Relaxed structures: Fm-3m Ca(111) on Fm-3m K2Te(111)

9 cells of Ca(111) on 4 of K2Te(111), with [1-10] along [10-1]; the film is strained by −2.4% and −2.4% in the plane and +0.5% along its normal. The learned potential PET-MAD placed the film on the substrate, for up to three pairs of terminations. DFT then relaxed up to 6 Å on each side of the interface, with the rest of the substrate held and the rest of the film rigid, and the same atoms of each slab alone.

The interface (Ca36K32Te16), relaxed in r2SCAN+rVV10:
84
Lattice="11.4991 0 0 -5.7496 9.9585 0 0 0 43.2" pbc="T T F"
K -0.001 3.322 7.397
K 5.748 3.322 7.397
K -2.876 8.302 7.397
K 2.874 8.302 7.397
Te 0 0.001 8.502
Te 5.75 0.001 8.502
Te -2.875 4.98 8.502
Te 2.875 4.98 8.502
K 2.883 1.669 9.716
K 8.633 1.669 9.716
K 0.008 6.648 9.716
K 5.758 6.648 9.716
K 0 0 12.049
K 5.75 0 12.049
K -2.875 4.979 12.049
K 2.875 4.979 12.049
Te 2.875 1.66 13.223
Te 8.624 1.66 13.223
Te 0 6.639 13.223
Te 5.75 6.639 13.223
K 0 3.32 14.397
K 5.75 3.32 14.397
K -2.875 8.299 14.397
K 2.875 8.299 14.397
K 2.875 1.66 16.744
K 8.624 1.66 16.744
K 0 6.639 16.744
K 5.75 6.639 16.744
Te 0 3.32 17.918
Te 5.75 3.32 17.918
Te -2.875 8.299 17.918
Te 2.875 8.299 17.918
K 0 0 19.091
K 5.75 0 19.091
K -2.875 4.979 19.091
K 2.875 4.979 19.091
K -2.873 8.35 21.414
K 0.083 3.38 21.458
K 5.665 3.383 21.456
K 2.875 8.242 21.461
Te -0.012 0.045 22.501
Te 5.767 0.051 22.503
Te -2.876 5.02 22.469
K 8.628 1.709 22.787
Te 2.872 4.991 22.802
K -0.052 6.717 23.312
K 5.801 6.712 23.318
K 2.877 1.594 23.407
Ca 8.638 4.244 25.735
Ca 6.566 0.71 25.818
Ca 10.706 0.709 25.806
Ca 1.021 4.147 26.222
Ca 4.759 4.139 26.255
Ca 2.881 7.432 26.332
Ca -0.986 7.462 26.819
Ca 6.753 7.457 26.826
Ca 2.884 0.816 26.942
Ca -0.946 3.046 29.264
Ca 6.715 3.044 29.283
Ca 2.882 9.704 29.313
Ca 1.012 6.34 29.618
Ca 4.748 6.343 29.624
Ca 2.879 3.127 29.653
Ca -2.868 6.313 29.709
Ca -4.845 9.699 29.723
Ca -0.895 9.697 29.722
Ca 0.927 1.968 32.791
Ca 4.76 1.968 32.791
Ca 8.593 1.968 32.791
Ca -0.989 5.288 32.791
Ca 2.844 5.288 32.791
Ca 6.677 5.288 32.791
Ca -2.906 8.607 32.791
Ca 0.927 8.607 32.791
Ca 4.76 8.607 32.791
Ca 2.841 0.87 35.959
Ca 6.674 0.87 35.959
Ca 10.507 0.87 35.959
Ca 0.925 4.19 35.959
Ca 4.758 4.19 35.959
Ca 8.591 4.19 35.959
Ca -0.992 7.509 35.959
Ca 2.841 7.509 35.959
Ca 6.674 7.509 35.959

The strained slab of Fm-3m Ca(111) alone (Ca36), relaxed in r2SCAN+rVV10:
36
Lattice="11.4991 0 0 -5.7496 9.9585 0 0 0 23.04" pbc="T T F"
Ca 2.88 0.854 6.759
Ca 6.71 0.856 6.757
Ca 10.547 0.856 6.763
Ca 0.963 4.177 6.758
Ca 4.794 4.175 6.762
Ca 8.628 4.17 6.764
Ca -0.955 7.494 6.761
Ca 2.88 7.495 6.756
Ca 6.712 7.492 6.764
Ca -0.951 3.076 9.911
Ca 2.879 3.072 9.906
Ca 6.712 3.075 9.909
Ca -2.87 6.393 9.909
Ca 0.967 6.396 9.906
Ca 4.796 6.395 9.909
Ca -4.785 9.712 9.91
Ca -0.954 9.713 9.907
Ca 2.88 9.717 9.905
Ca 0.962 1.968 13.117
Ca 4.795 1.968 13.117
Ca 8.628 1.968 13.117
Ca -0.954 5.288 13.117
Ca 2.879 5.288 13.117
Ca 6.712 5.288 13.117
Ca -2.871 8.607 13.117
Ca 0.962 8.607 13.117
Ca 4.795 8.607 13.117
Ca 2.876 0.87 16.284
Ca 6.709 0.87 16.284
Ca 10.542 0.87 16.284
Ca 0.96 4.19 16.284
Ca 4.793 4.19 16.284
Ca 8.626 4.19 16.284
Ca -0.957 7.509 16.284
Ca 2.876 7.509 16.284
Ca 6.709 7.509 16.284
